Relaxed structures: Fm-3m Xe(110) on F-43m InAs(110)

1 cell of Xe(110) on 1 of InAs(110), with [1-10] along [1-10]; the film is strained by −0.5% and −0.5% in the plane and +0.7% along its normal. The learned potential PET-MAD placed the film on the substrate, for up to three pairs of terminations. DFT then relaxed up to 6 Å on each side of the interface, with the rest of the substrate held and the rest of the film rigid, and the same atoms of each slab alone.

The interface (As11In11Xe9), relaxed in r2SCAN+rVV10:
31
Lattice="4.3047 0 0 0 6.0877 0 0 0 56" pbc="T T F"
As 2.158 1.722 7.009
In 0.003 0.433 7.742
In 2.162 3.034 9.321
As 0.009 4.554 9.443
As 2.156 1.553 11.536
In 0.003 0.021 11.595
In 2.152 3.044 13.712
As 0 4.566 13.712
In 0 0 15.865
As 2.152 1.522 15.865
In 2.152 3.044 18.017
As 0 4.566 18.017
In 0 0 20.169
As 2.152 1.522 20.169
In 2.152 3.044 22.322
As 0 4.566 22.322
In 4.3 0.021 24.445
As 2.148 1.554 24.505
As 4.296 4.553 26.592
In 2.144 3.028 26.734
In 4.294 0.421 28.311
As 2.142 1.71 29.036
Xe 4.301 4.496 31.291
Xe 2.152 1.446 33.446
Xe 0 4.484 35.681
Xe 2.153 1.438 37.877
Xe 0.001 4.482 40.057
Xe 2.153 1.438 42.237
Xe 0.002 4.482 44.463
Xe 2.131 1.437 46.663
Xe 4.279 4.482 48.931

The strained slab of Fm-3m Xe(110) alone (Xe9), relaxed in r2SCAN+rVV10:
9
Lattice="4.3047 0 0 0 6.0877 0 0 0 32" pbc="T T F"
Xe 4.283 4.482 7.116
Xe 2.127 1.436 9.395
Xe 4.303 4.481 11.6
Xe 2.153 1.435 13.83
Xe 0 4.479 16.011
Xe 2.153 1.435 18.191
Xe 0.002 4.479 20.417
Xe 2.131 1.435 22.617
Xe 4.279 4.479 24.884
